Relaxed structures: R-3m KTbS2(0001) on P-3m1 HfS2(0001)

6 cells of KTbS2(0001) on 8 of HfS2(0001), with [1-100] along [11-20]; the film is strained by +3.8% and +3.8% in the plane and −2.5% along its normal. The learned potential PET-MAD placed the film on the substrate, for up to three pairs of terminations. DFT then relaxed up to 6 Å on each side of the interface, with the rest of the substrate held and the rest of the film rigid, and the same atoms of each slab alone.

The interface (32 Hf, 18 K, 100 S and 18 Tb atoms), relaxed in r2SCAN+rVV10:
168
Lattice="7.2596 0 0 0 12.5741 0 0 0 57.6" pbc="T T F"
S 1.813 1.04 6.854
S 5.443 1.04 6.854
S 3.628 4.183 6.854
S 7.258 4.183 6.854
S 1.813 7.327 6.854
S 5.443 7.327 6.854
S 3.628 10.47 6.854
S 7.258 10.47 6.854
Hf 1.81 3.13 8.29
Hf 5.439 3.13 8.29
Hf 3.624 6.273 8.29
Hf 7.254 6.273 8.29
Hf 1.81 9.417 8.29
Hf 5.439 9.417 8.29
Hf 3.624 12.56 8.29
Hf 7.254 12.56 8.29
S 3.626 2.088 9.724
S 7.256 2.088 9.724
S 1.812 5.232 9.724
S 5.441 5.232 9.724
S 3.626 8.375 9.724
S 7.256 8.375 9.724
S 1.812 11.519 9.724
S 5.441 11.519 9.724
S 1.815 1.048 12.735
S 5.445 1.048 12.735
S 0 4.191 12.735
S 3.63 4.191 12.735
S 1.815 7.335 12.735
S 5.445 7.335 12.735
S 0 10.478 12.735
S 3.63 10.478 12.735
Hf 0 0 14.171
Hf 3.63 0 14.171
Hf 1.815 3.143 14.171
Hf 5.445 3.143 14.171
Hf 0 6.287 14.171
Hf 3.63 6.287 14.171
Hf 1.815 9.431 14.171
Hf 5.445 9.431 14.171
S 0 2.096 15.607
S 3.63 2.096 15.607
S 1.815 5.239 15.607
S 5.445 5.239 15.607
S 0 8.383 15.607
S 3.63 8.383 15.607
S 1.815 11.526 15.607
S 5.445 11.526 15.607
S 1.815 1.048 18.62
S 5.445 1.048 18.62
S 0 4.191 18.62
S 3.63 4.191 18.62
S 1.815 7.335 18.62
S 5.445 7.335 18.62
S 0 10.478 18.62
S 3.63 10.478 18.62
Hf 0 0 20.056
Hf 3.63 0 20.056
Hf 1.815 3.143 20.056
Hf 5.445 3.143 20.056
Hf 0 6.287 20.056
Hf 3.63 6.287 20.056
Hf 1.815 9.431 20.056
Hf 5.445 9.431 20.056
S 0 2.096 21.492
S 3.63 2.096 21.492
S 1.815 5.239 21.492
S 5.445 5.239 21.492
S 0 8.383 21.492
S 3.63 8.383 21.492
S 1.815 11.526 21.492
S 5.445 11.526 21.492
S 1.809 1.058 24.44
S 5.452 1.077 24.448
S 0.005 4.22 24.49
S 3.644 4.205 24.483
S 1.815 7.311 24.497
S 5.458 7.334 24.508
S 3.643 10.453 24.457
S 7.253 10.475 24.466
Hf 3.64 12.572 25.839
Hf 7.246 0.021 25.882
Hf 1.816 3.142 25.879
Hf 5.464 3.164 25.923
Hf 3.647 6.288 25.922
Hf 1.809 9.427 25.879
Hf 5.46 9.446 25.931
Hf 7.257 6.301 25.965
S 3.64 2.076 27.325
S 1.808 11.552 27.3
S 5.434 11.559 27.348
S 0.019 2.102 27.359
S 1.832 5.224 27.397
S 5.441 5.244 27.4
S 0.018 8.412 27.389
S 3.628 8.414 27.374
K 2.552 2.892 30.142
K 2.625 7.017 30.117
K 2.846 11.19 30.163
S 3.873 0.759 32.045
S 3.857 4.934 32.049
S 0.281 2.842 32.119
S 0.297 7.021 32.1
S 3.885 9.101 32.059
S 0.321 11.216 32.071
Tb 5.123 2.84 33.418
Tb 5.137 7.019 33.419
Tb 5.158 11.22 33.415
Tb 1.465 0.735 33.476
Tb 1.458 4.935 33.499
Tb 1.467 9.122 33.477
S 6.303 0.734 34.891
S 2.708 2.833 34.914
S 6.296 4.932 34.905
S 2.711 7.029 34.914
S 6.308 9.127 34.891
S 2.721 11.218 34.898
K 3.903 0.74 36.986
K 0.273 2.835 36.986
K 3.903 4.931 36.986
K 0.273 7.027 36.986
K 3.903 9.123 36.986
K 0.273 11.218 36.986
S 1.483 0.74 39.101
S 5.113 2.836 39.101
S 1.483 4.931 39.101
S 5.113 7.027 39.101
S 1.483 9.123 39.101
S 5.113 11.218 39.101
Tb 6.324 0.74 40.533
Tb 2.694 2.836 40.533
Tb 6.324 4.931 40.533
Tb 2.694 7.027 40.533
Tb 6.324 9.123 40.533
Tb 2.694 11.218 40.533
S 3.903 0.739 41.966
S 0.273 2.834 41.966
S 3.903 4.93 41.966
S 0.273 7.026 41.966
S 3.903 9.122 41.966
S 0.273 11.217 41.966
K 1.483 0.74 44.081
K 5.113 2.835 44.081
K 1.483 4.931 44.081
K 5.113 7.027 44.081
K 1.483 9.123 44.081
K 5.113 11.218 44.081
S 6.346 0.74 46.178
S 2.668 2.836 46.177
S 6.346 4.931 46.178
S 2.668 7.027 46.177
S 6.346 9.123 46.178
S 2.668 11.219 46.177
Tb 3.93 0.737 47.562
Tb 0.244 2.83 47.637
Tb 3.93 4.929 47.562
Tb 0.244 7.021 47.637
Tb 3.93 9.12 47.562
Tb 0.244 11.213 47.637
S 1.51 0.738 49.046
S 5.094 2.836 48.987
S 1.51 4.93 49.046
S 5.094 7.027 48.987
S 1.51 9.121 49.046
S 5.094 11.218 48.987
K 2.728 2.832 50.822
K 2.728 7.023 50.822
K 2.728 11.215 50.822

The strained slab of R-3m KTbS2(0001) alone (18 K, 36 S and 18 Tb atoms), relaxed in r2SCAN+rVV10:
72
Lattice="7.2596 0 0 0 12.5741 0 0 0 33.6" pbc="T T F"
K 2.658 2.837 6.514
K 2.656 7.026 6.514
K 2.657 11.218 6.513
S 3.879 0.74 8.265
S 0.293 2.836 8.322
S 3.879 4.932 8.266
S 0.293 7.027 8.323
S 3.879 9.123 8.265
S 0.293 11.218 8.321
Tb 5.147 2.835 9.684
Tb 5.147 7.026 9.684
Tb 5.147 11.218 9.683
Tb 1.455 0.739 9.755
Tb 1.454 4.931 9.757
Tb 1.455 9.123 9.756
S 6.299 0.74 11.142
S 2.719 2.836 11.15
S 6.298 4.932 11.143
S 6.298 9.124 11.143
S 2.719 11.219 11.15
S 2.719 7.028 11.15
K 3.904 0.742 13.252
K 0.274 2.837 13.252
K 3.904 4.933 13.252
K 0.274 7.029 13.252
K 3.904 9.124 13.252
K 0.274 11.22 13.252
S 1.483 0.742 15.366
S 5.113 2.837 15.366
S 1.483 4.933 15.366
S 5.113 7.029 15.366
S 1.483 9.124 15.366
S 5.113 11.22 15.366
Tb 6.325 0.742 16.798
Tb 2.695 2.837 16.798
Tb 6.325 4.933 16.798
Tb 2.695 7.029 16.798
Tb 6.325 9.124 16.798
Tb 2.695 11.22 16.798
S 3.904 0.741 18.231
S 0.274 2.836 18.231
S 3.904 4.932 18.231
S 0.274 7.028 18.231
S 3.904 9.123 18.231
S 0.274 11.219 18.231
K 1.484 0.742 20.346
K 5.114 2.837 20.346
K 1.484 4.933 20.346
K 5.114 7.029 20.346
K 1.484 9.124 20.346
K 5.114 11.22 20.346
S 6.347 0.742 22.443
S 2.669 2.838 22.442
S 6.347 4.933 22.443
S 2.669 7.029 22.442
S 6.347 9.125 22.443
S 2.669 11.22 22.442
Tb 3.931 0.739 23.828
Tb 3.931 4.93 23.828
Tb 3.931 9.122 23.828
Tb 0.245 2.832 23.902
Tb 0.245 7.023 23.902
Tb 0.245 11.214 23.902
S 1.51 0.74 25.311
S 5.095 2.837 25.253
S 1.51 4.931 25.311
S 5.095 7.029 25.253
S 1.51 9.123 25.311
S 5.095 11.22 25.253
K 2.729 2.834 27.088
K 2.729 7.025 27.088
K 2.729 11.216 27.088
